Relaxed structures: Ga3W on amorphous Al2O3

The learned potential PET-MAD made the oxide and the electrode by melting and quenching. DFT then relaxed the atoms toward forces of 0.1 eV/Å.

A periodic stack of oxide and electrode (Al58Ga50O87W17), relaxed in r2SCAN:
212
Lattice="10.5 0 0 0 10.5 0 0 0 27.5651" pbc="T T T"
O 7.773 8.316 0
Al 10.084 3.224 0.382
O 2.075 5.784 0.473
O 7.131 5.568 0.63
Al 0.44 6.239 0.641
O 1.374 3.087 1.044
O 4.483 1.606 1.114
O 4.317 4.482 1.138
O 9.295 1.79 1.192
O 6.739 3.084 1.318
O 10.025 4.819 1.285
O 2.667 9.461 1.319
O 6.898 0.114 1.381
Al 5.113 10.311 1.387
Al 10.152 0.242 1.548
Al 7.479 8.903 1.694
Al 7.626 1.646 1.763
O 0.464 7.623 1.809
O 5.694 8.518 1.808
Al 5.074 3.054 1.947
Al 2.982 5.389 1.889
O 1.064 0.899 2.285
O 9.148 9.505 2.348
Al 7.201 5.761 2.401
Al 2.014 8.227 2.387
O 3.273 7.031 2.579
O 7.991 7.346 2.575
Al 2.641 0.229 2.835
Al 1.539 2.724 2.778
Al 9.781 4.58 3.04
Al 4.935 7.503 3.027
Al 9.631 7.789 3.1
O 4.422 10.442 3.07
O 2.316 4.472 3.258
O 8.062 4.472 3.269
O 5.695 5.935 3.278
O 7.667 1.735 3.479
O 2.801 1.841 3.644
O 5.52 3.283 3.647
O 0.042 3.133 3.692
O 10.159 6.105 3.663
O 1.823 9.359 3.777
Al 7.323 3.295 4.414
O 4.948 8.404 4.548
Al 5.086 10.183 4.705
Al 5.038 4.58 4.778
O 10.086 8.197 4.807
O 9.893 0.428 4.931
Al 8.126 0.802 4.915
Al 2.482 4.95 5.065
Al 0.576 9.592 5.103
Al 10.294 2.191 5.241
O 3.944 5.982 5.158
O 6.687 10.469 5.249
Al 2.956 2.005 5.41
Al 10.248 6.466 5.409
O 3.617 3.624 5.548
O 8.559 2.482 5.586
O 6.557 4.394 5.68
O 3.8 0.425 5.79
O 1.222 5.729 5.859
Al 4.675 7.367 5.908
O 1.329 2.125 5.974
O 8.838 5.985 6.179
O 1.399 9.488 6.645
Al 7.329 5.598 6.803
O 6.034 6.813 6.837
Al 3.086 9.884 7.136
O 4.039 8.384 7.169
Ga 5.215 7.411 8.532
Ga 0.529 9.187 8.471
Ga 8.579 9.691 8.8
Ga 9.276 3.483 9.343
Ga 2.745 0.167 9.45
Ga 7.655 5.815 9.397
Ga 2.755 6.506 10.04
Ga 8.064 1.397 10.133
Ga 1.072 4.417 10.202
Ga 2.631 2.444 10.443
Ga 7.115 8.444 10.401
Ga 5.119 1.228 10.47
Ga 4.58 3.955 10.472
Ga 9.529 7.703 10.643
Ga 4.205 8.891 10.676
W 1.446 8.675 10.846
W 5.342 6.447 10.85
Ga 7.296 3.967 11.097
Ga 10.404 0.149 11.363
W 0.874 6.486 12.043
Ga 9.843 4.343 12.085
W 7.774 6.374 12.258
Ga 7.516 10.285 12.497
Ga 2.941 10.355 12.485
Ga 6.3 2.289 12.627
Ga 2.671 4.687 12.604
W 9.099 1.905 12.737
W 3.421 7.254 12.675
Ga 1.209 2.078 12.843
W 5.338 4.954 12.984
W 6.027 8.146 13.016
W 3.766 2.423 13.176
Ga 1.09 8.718 13.51
W 5.207 0.247 13.948
W 7.898 3.959 13.939
Ga 9.715 6.058 14.196
Ga 8.411 8.406 14.163
Ga 9.859 10.453 14.412
Ga 1.703 6.258 14.769
W 3.666 8.78 14.817
Ga 10.225 3.112 14.884
W 7.032 6.215 14.923
Ga 7.592 1.566 15.014
W 5.455 3.309 15.099
Ga 2.547 3.817 15.195
W 4.444 6.255 15.182
Ga 3.264 1.18 15.547
W 6.22 8.595 15.791
Ga 1.502 9.755 15.961
W 5.665 0.557 16.392
Ga 8.3 4.373 16.482
Ga 8.559 7.437 16.825
Ga 8.175 10.149 16.828
Ga 2.948 7.411 17.119
Ga 10.385 0.691 17.315
Ga 0.63 3.098 17.262
Ga 4.367 4.656 17.256
Ga 0.445 6.513 17.264
Ga 6.02 6.708 17.636
Ga 5.97 2.597 17.908
Ga 3.75 0.806 18.3
Ga 0.232 8.899 18.269
Ga 5.372 9.179 18.304
Ga 2.932 3.152 18.479
Ga 9.71 4.724 18.548
Ga 6.874 4.654 18.856
Ga 2.692 9.05 19.105
O 2.535 3.661 20.344
O 3.593 8.393 20.704
O 7.13 4.843 20.82
Al 8.873 4.17 20.914
Al 5.255 9.061 21.026
O 6.94 9.97 21.016
O 9.414 8.005 21.172
Al 1.733 2.412 21.294
O 8.369 2.41 21.253
Al 2.534 5.15 21.269
O 6.288 7.531 21.331
O 0.188 3.306 21.433
O 1.628 6.683 21.441
Al 7.825 8.493 21.53
O 0.76 0.902 21.613
Al 5.93 5.824 21.65
Al 7.273 1.07 21.749
O 4.197 5.465 21.734
Al 10.425 6.934 22.04
Al 9.793 1.786 22.178
O 9.612 5.344 22.178
Al 2.888 7.865 22.2
O 5.887 1.658 22.533
O 2.854 1.698 22.591
O 4.698 9.563 22.652
O 8.722 0.443 22.75
O 2.001 4.531 22.931
O 1.837 9.066 22.921
Al 1.748 0.316 22.953
Al 0.224 4.252 23.13
O 7.804 8.427 23.332
Al 4.433 1.994 23.358
O 6.348 5.734 23.441
O 3.428 6.997 23.633
O 10.242 2.623 23.699
Al 3.496 5.161 23.71
O 4.632 3.709 23.821
O 0.179 7.222 23.875
Al 6.761 7.306 24.17
Al 5.293 9.913 24.238
Al 8.51 9.901 24.151
Al 6.242 4.209 24.402
O 0.966 0.104 24.539
O 7.61 3.097 24.471
Al 1.028 8.733 24.52
O 6.921 10.443 24.739
O 4.46 0.929 24.837
O 10.048 4.799 24.785
O 5.402 8.214 24.877
Al 9.622 6.442 25.148
Al 9.409 3.136 25.204
O 9.646 9.013 25.214
Al 7.337 1.535 25.327
Al 3.867 7.279 25.434
O 9.047 1.148 25.507
O 3.372 5.498 25.461
O 7.801 6.696 25.493
O 2.456 8.511 25.828
Al 0.244 0.731 26.053
O 5.938 4.552 26.123
O 0.422 2.59 26.38
O 6.349 2.048 26.625
O 3.622 3.027 26.582
Al 4.669 1.491 26.694
O 2.011 0.742 26.837
O 8.714 3.619 26.842
Al 4.264 4.863 26.848
O 10.173 6.999 26.794
O 4.924 6.762 26.916
Al 9.383 8.624 26.912
Al 6.725 6.867 27.046
Al 2.076 2.479 27.128
Al 2.852 9.726 27.129
O 4.558 10.186 27.178
Al 7.049 3.859 27.331
O 10.275 10.059 27.463

A periodic stack of oxide and electrode (Al58Ga50O87W17), relaxed in r2SCAN:
212
Lattice="10.5 0 0 0 10.5 0 0 0 28.1622" pbc="T T T"
O 6.525 3.969 0.254
O 9.317 4.974 0.3
Al 3.188 6.243 0.314
O 6.762 6.467 0.449
Al 0.59 0.893 0.486
Al 6.08 2.249 0.452
O 4.303 1.799 0.629
O 3.182 4.55 0.66
Al 3.828 0.046 0.767
O 2.002 10.245 0.869
Al 2.99 2.944 1.028
O 1.309 6.507 0.97
Al 1.449 8.334 1.089
Al 7.742 5.167 1.201
Al 5.955 7.98 1.191
O 10.067 8.689 1.324
Al 10.434 5.652 1.516
O 4.402 7.008 1.608
O 5.199 9.77 1.604
O 10.438 1.548 1.988
O 6.539 1.736 2.084
O 9.024 6.496 2.304
Al 6.565 10.467 2.649
O 0.516 4.503 2.712
O 6.905 8.127 2.662
O 2.22 8.192 2.734
O 8.356 10.186 2.664
O 2.593 2.691 2.758
O 7.622 4.481 2.814
Al 8.781 8.398 2.756
Al 0.81 2.779 2.958
Al 3.585 6.99 3.211
Al 6.867 2.971 3.376
Al 9.484 0.852 3.504
O 2.977 5.404 3.732
Al 8.354 5.881 3.923
O 8.136 1.993 4.127
O 5.271 3.322 4.133
Al 1.344 8.734 4.149
Al 3.37 3.613 4.202
O 10.494 9.867 4.245
Al 1.099 5.343 4.332
O 6.081 10.028 4.268
O 0.189 1.97 4.36
Al 6.347 8.072 4.449
O 8.663 7.777 4.45
O 4.5 7.766 4.582
O 6.704 6.254 4.666
O 9.783 5.274 4.816
O 1.16 7.103 4.895
O 2.524 9.633 5.075
O 1.737 3.85 5.154
O 3.654 2.163 5.596
Al 0.757 2.557 5.923
O 7.717 3.953 5.914
Al 3.012 0.584 6.008
Al 8.271 2.209 5.968
Al 5.276 2.902 5.954
Al 3.645 8.531 5.986
Al 6.172 10.369 6.003
Al 10.402 10.256 6.09
O 8.91 0.566 6.197
Al 6.653 5.329 6.2
O 6.903 8.711 6.199
O 6.459 1.608 6.314
Al 8.503 7.894 6.255
O 1.304 0.921 6.521
Al 9.355 4.873 6.525
O 4.45 10.073 6.547
O 9.823 3.121 6.716
O 5.22 4.483 6.656
Al 0.986 7.23 6.747
O 10.164 8.556 6.715
O 8.11 6.254 6.882
O 2.59 7.759 7.09
O 0.236 5.757 7.35
Ga 3.168 4.645 9.327
Ga 0.628 5.147 9.376
Ga 3.18 2.163 10.522
Ga 8.014 1.265 10.633
Ga 9.965 3.251 10.586
Ga 4.642 6.257 10.631
Ga 2.316 7.446 10.697
Ga 6.686 8.107 10.653
Ga 2.352 10.273 10.719
Ga 8.839 9.384 10.913
Ga 10.006 6.877 10.968
Ga 7.607 5.929 11.163
Ga 5.518 1.743 11.318
Ga 4.438 9.152 11.278
Ga 7.346 3.582 11.447
Ga 0.344 0.925 11.669
Ga 2.652 4.433 11.82
W 0.553 8.908 12.136
W 6.534 10.066 12.549
Ga 0.266 4.744 13.024
Ga 2.174 2.268 13.2
W 9.552 2.544 13.152
Ga 4.37 6.035 13.209
Ga 1.575 6.91 13.395
Ga 7.399 7.711 13.482
W 8.882 10.453 13.493
W 7.04 2.102 13.743
Ga 2.52 9.235 13.818
Ga 4.631 0.871 13.934
Ga 4.973 3.684 14.231
Ga 4.928 8.666 14.163
Ga 8.409 4.615 14.256
Ga 9.854 8.132 14.311
W 2.432 4.674 14.591
W 0.683 0.418 14.665
Ga 0.531 2.965 15.418
W 6.806 10.164 15.392
Ga 5.71 6.254 15.472
W 3.105 6.887 15.622
W 8.566 1.935 15.698
W 3.018 2.116 15.709
Ga 0.286 6.205 15.754
W 8.239 6.715 15.86
W 3.677 10.108 16.069
W 5.643 1.85 16.259
Ga 1.389 8.799 16.306
W 9.42 9.894 16.329
W 7.028 4.194 16.405
Ga 4.346 4.248 16.747
Ga 9.594 4.262 17.191
W 1.77 4.68 17.15
Ga 4.832 7.997 17.27
Ga 1.081 0.761 17.431
Ga 7.394 8.484 17.567
Ga 9.883 7.846 17.996
Ga 5.699 10.315 18.107
Ga 8.277 0.502 18.341
Ga 3.666 1.374 18.337
Ga 2.22 6.996 18.337
Ga 6.942 2.544 18.54
Ga 5.44 5.822 18.616
Ga 7.911 5.377 18.814
Ga 2.907 9.362 18.76
Ga 1.45 2.732 18.907
Ga 10.453 5.81 19.396
Ga 3.109 4.743 19.546
Ga 5.11 3.216 20.022
O 0.919 2.618 20.784
O 3.87 8.872 20.992
O 6.829 7.388 21.226
O 2.312 5.139 21.446
Al 0.202 1.251 21.61
Al 6.396 5.516 21.57
O 0.96 10.124 21.579
O 5.977 3.719 21.736
Al 0.863 6.439 21.732
Al 5.216 8.018 21.718
Al 2.475 9.295 21.919
O 9.915 7.634 21.997
O 9.219 0.472 22.088
O 4.817 6.219 22.117
Al 1.109 3.679 22.279
Al 8.177 7.383 22.364
O 2.008 7.675 22.58
Al 9.91 9.387 22.558
Al 3.682 4.897 22.709
O 6.99 1.134 22.924
O 10.405 2.407 23.037
O 7.588 5.821 23.019
O 5.608 9.204 22.985
O 2.655 3.338 23.068
O 0.445 5.199 23.103
Al 6.057 2.614 23.259
O 8.279 8.839 23.338
Al 8.672 1.744 23.432
O 2.853 10.221 23.444
Al 7.122 10.078 23.807
O 4.875 3.922 23.942
O 7.659 3.228 23.991
O 4.72 1.389 24.085
O 0.217 9.658 24.142
Al 4.558 10.031 24.131
Al 2.596 7.348 24.204
O 3.297 5.78 24.301
Al 3.508 2.596 24.407
Al 7.633 4.885 24.525
Al 1.588 0.176 24.608
Al 0.313 5.52 24.809
O 8.496 0.688 24.937
O 3.694 8.472 25.043
O 1.037 7.121 25.094
O 1.971 1.768 25.197
O 6.07 9.903 25.276
Al 4.442 4.972 25.424
O 9.126 5.322 25.412
Al 0.221 8.629 25.595
O 6.317 5.147 25.742
O 3.52 3.519 26.005
O 0.832 4.427 26.174
O 1.595 9.71 26.151
Al 1.891 3.031 26.462
Al 8.539 1.262 26.586
Al 3.117 8.951 26.618
O 9.523 8.222 26.701
O 9.21 2.768 26.83
Al 9.646 4.365 26.84
O 4.349 5.966 27.027
Al 6.132 10.085 26.984
O 4.36 10.004 27.306
O 6.841 1.192 27.377
Al 5.958 5.407 27.457
O 9.63 0.287 27.728
O 2.691 7.937 27.93
Al 8.998 9.115 28.047
O 1.633 2.301 28.087
O 7.134 9.052 28.094

A periodic stack of oxide and electrode (Al58Ga50O87W17), relaxed in r2SCAN:
212
Lattice="10.5 0 0 0 10.5 0 0 0 28.0057" pbc="T T T"
O 4.758 2.351 0.118
O 4.134 5.273 0.099
O 10.392 7.289 0.212
O 6.954 4.06 0.319
O 6.061 10.265 0.3
Al 5.976 8.557 0.44
O 0.581 1.592 0.638
Al 5.273 4.01 0.593
Al 0.78 3.361 0.831
O 7.694 8.051 0.843
Al 2.616 5.239 1.035
Al 5.833 1.224 1.111
O 0.723 9.48 1.202
O 4.572 8.248 1.415
Al 8.085 3.485 1.48
O 7.532 1.745 1.7
O 2.364 3.587 1.705
O 9.839 3.871 1.727
Al 0.487 7.779 1.937
Al 0.955 0.503 2.04
O 1.868 6.522 1.974
O 4.954 4.012 2.394
O 4.871 1.37 2.633
O 9.413 6.861 2.645
Al 7.82 7.67 2.656
O 2.45 0.957 2.829
Al 3.504 2.722 2.78
O 6.269 6.748 2.784
Al 8.236 0.609 2.87
O 7.812 4.494 2.904
Al 4.733 7.667 3.016
O 10.017 0.608 3.055
O 7.647 9.438 3.141
Al 6.165 5.03 3.254
Al 9.526 5.125 3.262
Al 3.91 0.205 3.564
O 1.039 8.092 3.737
O 3.809 6.375 3.813
Al 1.982 6.497 3.806
O 0.672 5.232 4.035
O 4.501 9.113 4.081
O 2.952 3.228 4.438
O 8.04 1.183 4.517
O 7.676 7.522 4.821
Al 10.04 0.718 4.859
O 6.261 5.053 4.989
Al 7.699 9.247 4.971
O 10.499 2.386 5.122
O 3.909 0.861 5.193
O 9.011 4.98 5.2
Al 0.312 8.667 5.31
O 9.332 9.671 5.369
O 1.128 10.321 5.485
Al 1.511 3.173 5.586
Al 7.631 6.038 5.712
Al 3.934 6.119 5.691
O 2.189 6.324 5.654
Al 3.982 2.636 5.843
Al 0.475 5.809 5.836
Al 7.097 1.397 5.999
Al 4.848 9.123 5.978
O 6.464 10.093 5.972
Al 9.435 3.467 6.142
O 5.723 2.504 6.214
O 10.288 7.314 6.228
O 4.965 7.409 6.192
Al 2.557 0.394 6.335
O 4.201 4.479 6.428
O 0.517 4.239 6.649
Al 5.951 4.253 6.576
O 2.454 2.146 6.718
O 8.261 2.425 6.814
O 3.529 9.646 7.079
O 7.163 5.318 7.287
Ga 3.007 8.978 9.015
Ga 7.188 5.815 9.308
Ga 0.744 10.206 9.506
Ga 9.214 7.197 9.661
Ga 1.12 2.45 9.989
Ga 1.293 7.183 9.963
Ga 4.91 4.83 10.197
Ga 2.251 4.612 10.26
Ga 4.881 8.426 10.503
Ga 9.575 5.014 10.897
Ga 2.909 0.494 10.976
Ga 4.777 2.512 11.213
Ga 9.434 9.3 11.244
Ga 9.275 2.553 11.315
Ga 7.856 0.674 11.452
W 3.225 6.521 11.73
Ga 5.888 6.543 11.937
Ga 5.482 10.459 11.872
Ga 1.332 9.014 12.23
Ga 8.235 7.234 12.321
Ga 1.244 1.845 12.56
Ga 7.671 4.414 12.787
Ga 0.728 6.494 12.838
W 5.034 4.292 13.132
Ga 3.853 8.706 13.143
W 2.48 4.335 13.18
W 10.402 4.022 13.331
W 6.466 2.009 13.61
Ga 7.47 9.772 13.818
Ga 3.734 2.146 13.894
W 9.439 1.234 14.011
W 9.773 8.524 14.05
W 2.192 0.084 14.228
Ga 3.578 6.39 14.411
W 9.14 5.935 14.635
W 5.014 0.033 14.72
Ga 6.536 5.352 15.036
Ga 1.639 8.144 15.108
W 1.058 2.459 15.188
W 8.399 3.197 15.225
Ga 0.935 5.247 15.696
W 3.209 4.126 15.77
Ga 7.585 7.779 15.778
Ga 5.111 7.997 15.754
Ga 7.478 0.72 15.94
W 5.591 2.877 15.884
Ga 0.124 10.187 15.913
Ga 3.325 1.53 16.49
W 10.065 7.37 16.639
Ga 3.237 9.486 16.566
W 9.678 1.827 17.016
W 2.833 6.768 16.968
Ga 8.873 4.995 17.171
Ga 5.46 0.657 17.516
Ga 4.968 5.184 17.452
Ga 7.292 2.72 17.866
Ga 1.528 2.862 17.862
Ga 1.338 0.387 18.245
Ga 8.98 10.08 18.175
Ga 7.96 7.746 18.43
Ga 1.296 8.399 18.388
Ga 1.91 5.092 18.678
Ga 4.361 7.648 18.831
Ga 6.912 5.272 18.96
Ga 9.655 3.3 19.121
Ga 6.099 9.397 19.069
Ga 9.799 6.134 19.32
Al 7.498 3.853 20.945
O 3.976 7.576 20.89
O 9.048 2.973 20.955
O 2.252 4.979 20.963
O 5.673 10.094 21.021
O 1.153 7.633 21.204
Al 2.567 6.636 21.347
O 1.016 2.228 21.634
O 6.231 2.679 21.672
Al 4.405 9.076 21.727
O 2.832 10.058 21.723
Al 9.046 6.539 21.849
Al 6.47 0.87 21.941
Al 1.248 9.192 21.892
O 10.482 10.407 21.889
Al 9.801 1.728 22.027
O 3.409 2.565 21.952
Al 1.946 3.671 22.026
O 8.496 8.15 22.136
O 8.189 0.712 22.155
O 7.828 5.199 22.196
Al 2.34 1.166 22.256
Al 4.828 3.352 22.543
Al 8.984 9.692 22.628
O 5.041 5.115 22.76
O 2.714 6.571 23.17
O 10.036 6.279 23.398
O 4.766 8.489 23.38
O 5.763 0.626 23.545
Al 6.686 5.071 23.509
O 1.129 8.763 23.636
O 9.922 2.371 23.759
Al 4.447 6.653 23.768
Al 1.133 7.026 23.84
O 1.799 0.878 23.926
O 1.875 3.784 23.86
O 7.037 3.482 24.209
O 4.611 3.061 24.304
O 6.291 6.5 24.438
O 9.363 9.937 24.369
Al 0.647 10.131 24.734
Al 5.975 1.934 24.802
Al 1.077 2.309 24.778
Al 8.615 2.919 24.834
Al 5.148 9.768 24.788
Al 3.276 3.99 24.996
Al 9.594 5.932 25.134
O 3.892 5.672 25.349
O 6.84 9.267 25.397
O 7.67 1.523 25.533
O 0.759 6.451 25.514
O 9.276 4.325 25.595
Al 6.889 7.525 25.698
Al 8.266 10.362 25.703
O 4.871 0.858 25.785
O 4.071 8.704 25.814
O 0.296 1.157 25.925
O 2.601 2.767 26.102
O 8.578 7.157 26.098
O 1.088 9.272 26.253
Al 4.19 6.638 26.848
Al 2.733 9.072 26.849
Al 3.664 1.516 26.887
O 5.827 7.299 27.103
Al 1.074 6.503 27.213
O 9.177 9.854 27.171
Al 0.529 0.135 27.41
O 2.631 7.324 27.409
O 2.676 0.212 27.527
Al 8.988 8.138 27.628
O 1.282 4.858 27.877

A periodic stack of oxide and electrode (Al58Ga50O87W17), relaxed in r2SCAN:
212
Lattice="10.5 0 0 0 10.5 0 0 0 28.7093" pbc="T T T"
Al 1.224 8.643 0.064
O 7.66 9.831 0.183
Al 3.375 1.664 0.301
O 7.07 2.082 0.315
O 5.302 7.936 0.34
O 4.358 3.16 0.392
Al 8.972 5.756 0.388
O 4.751 0.381 0.486
Al 1.8 5.98 0.485
Al 4.12 9.239 0.651
Al 6.478 0.489 0.825
O 8.458 4.086 0.766
O 7.903 6.93 0.915
Al 6.033 3.543 1.038
O 0.117 5.599 0.962
Al 9.292 9.853 1.104
O 9.437 1.096 1.224
O 2.029 7.544 1.3
Al 6.308 6.933 1.517
O 0.762 9.861 1.508
Al 8.53 2.542 1.621
Al 0.817 1.357 1.671
O 5.501 5.288 1.676
O 2.29 4.989 2.008
O 2.648 1.737 2.075
O 10.497 2.978 2.265
O 3.621 9.36 2.328
Al 0.586 4.651 2.421
O 6.972 2.787 2.602
Al 3.956 5.228 2.609
O 6.344 10.44 2.566
O 9.081 9.307 2.837
Al 2.728 7.947 2.916
O 6.381 7.868 2.953
Al 0.305 9.676 3.26
O 3.919 6.773 3.43
Al 4.734 10.138 3.479
O 0.466 0.875 3.577
Al 3.255 2.42 3.594
O 4.243 3.928 3.727
Al 7.448 9.349 3.664
O 1.342 8.399 3.938
O 4.645 1.339 3.951
Al 6.459 1.826 4.04
O 10.382 4.763 3.97
Al 0.115 2.617 4.132
O 1.847 3.021 4.538
Al 5.586 7.531 4.525
O 7.505 0.487 4.704
O 4.718 9.019 4.759
O 9.028 2.521 4.858
O 7.329 8.266 5.089
O 6.299 3.098 5.302
Al 4.96 4.287 5.39
O 5.714 5.963 5.473
Al 10.138 5.453 5.579
O 1.577 5.997 5.585
Al 1.15 7.698 5.644
O 9.919 7.249 5.797
Al 8.863 0.99 5.877
Al 2.017 4.295 5.897
O 8.41 5.086 5.878
Al 7.781 3.449 6.21
Al 8.534 8.235 6.338
O 3.621 4.077 6.415
O 9.255 9.832 6.521
O 0.234 1.302 6.605
O 0.374 4.063 6.652
Al 7.041 5.886 6.702
O 1.499 8.998 6.674
O 8.445 2.176 7.219
Al 0.434 10.178 7.286
O 7.56 7.33 7.517
Al 10.192 2.681 7.605
O 6.784 4.402 7.625
Ga 2.869 1.658 8.998
Ga 6.167 10.073 9.432
Ga 7.321 4.486 9.492
Ga 7.66 7.071 9.525
Ga 10.13 7.914 9.456
Ga 0.845 0.016 9.795
Ga 8.803 10.196 9.794
Ga 9.627 3.115 10.026
Ga 3.779 9.999 10.241
Ga 10.414 5.778 10.663
Ga 5.435 7.846 10.67
Ga 5.223 3.668 10.985
Ga 1.396 2.427 11.203
Ga 7.049 0.989 11.335
Ga 4.191 5.895 11.597
Ga 3.899 1.799 11.731
Ga 0.087 8.741 11.815
W 7.759 8.683 11.813
W 7.655 3.381 11.9
W 9.713 1.072 12.107
W 2.024 10.445 12.215
Ga 3.316 8.179 12.338
Ga 8.003 5.973 12.433
W 10.118 4.04 12.545
Ga 2.237 4.436 12.606
W 5.238 10.141 12.597
Ga 0.885 6.532 13.242
W 5.91 7.669 13.449
Ga 5.9 4.876 13.595
W 6.038 2.031 13.668
W 7.956 10.375 13.769
Ga 0.972 2.179 13.935
W 9.189 7.939 13.873
Ga 3.524 0.912 14.18
Ga 8.686 2.496 14.186
W 3.334 6.205 14.234
W 0.504 10.066 14.186
Ga 3.937 3.503 14.726
Ga 9.617 5.352 14.829
W 2.936 8.863 14.877
Ga 5.686 9.82 15.166
W 1.542 4.582 15.353
Ga 7.457 6.489 15.373
W 0.835 7.562 15.687
Ga 7.076 3.88 15.898
Ga 5.154 7.274 15.996
Ga 8.789 9.283 16.128
W 7.478 1.268 16.171
W 2.218 1.76 16.265
Ga 10.067 1.549 16.425
Ga 4.935 1.95 16.653
Ga 1.235 9.904 16.767
Ga 3.087 6.213 16.927
Ga 0.117 5.59 17.446
Ga 3.896 10.137 17.366
Ga 2.981 3.882 17.724
Ga 6.965 7.52 17.942
Ga 6.655 9.986 17.892
Ga 9.788 7.889 18.136
Ga 0.538 3.282 18.244
Ga 8.474 2.665 18.263
Ga 2.45 8.129 18.263
Ga 6.082 3.547 18.519
Ga 8.041 5.386 18.595
Ga 2.025 1.13 19.047
Ga 0.612 9.513 19.604
Ga 3.783 2.845 19.851
O 8.764 5.744 20.462
Al 9.518 7.236 21.143
O 0.249 8.529 21.382
Al 9.562 4.6 21.509
O 10.486 3.1 21.74
O 3.314 3.866 21.66
O 0.096 5.916 22.092
O 8.172 8.027 22.14
O 8.434 0.772 22.245
Al 1.787 2.972 22.253
O 5.966 5.989 22.315
Al 4.398 5.028 22.535
O 1.814 1.28 22.551
O 8.243 3.897 22.564
Al 9.148 2.259 22.669
Al 8.457 9.683 22.882
O 3.192 6.267 23.041
Al 0.879 8.831 22.964
Al 1.445 5.798 23.246
Al 6.708 7.494 23.221
O 2.536 9.328 23.203
Al 6.952 4.853 23.292
Al 2.917 0.623 23.682
O 5.447 3.989 23.702
O 1.551 4.08 23.671
O 10.04 9.638 23.777
O 5.092 8.033 23.885
Al 3.313 7.867 23.979
O 7.15 9.298 24.026
O 1.122 7.366 24.052
O 3.388 2.291 24.336
O 9.367 2.271 24.441
O 7.505 6.213 24.378
Al 5.604 9.478 24.842
O 4.134 10.438 24.781
Al 5.01 2.729 24.958
Al 2.514 3.752 25.228
O 6.47 1.813 25.293
O 10.004 5.33 25.33
Al 10.183 9.635 25.519
Al 8.145 1.562 25.64
Al 10.065 3.545 25.551
O 2.17 5.567 25.606
O 3.041 8.126 25.75
Al 0.693 6.675 25.785
Al 8.51 6.5 25.892
O 9.803 7.884 25.902
O 1.146 2.927 26.108
O 1.139 10.447 26.053
O 4.112 3.738 26.15
O 8.727 10.431 26.228
Al 3.477 9.846 26.496
O 5.284 9.257 26.603
O 8.79 2.872 26.692
O 4.843 6.322 26.825
Al 3.071 6.603 26.779
O 7.443 7.753 26.798
Al 1.585 1.408 26.962
O 3.312 1.085 27.128
Al 5.76 7.701 27.316
O 8.615 5.459 27.375
Al 8.404 9.085 27.456
O 1.326 7.073 27.558
Al 4.536 4.508 27.691
Al 7.873 3.839 27.797
O 6.247 4.316 28.027
O 3.067 5.389 28.177
O 2.83 9.23 28.159
O 9.947 8.93 28.379
O 1.457 1.651 28.688
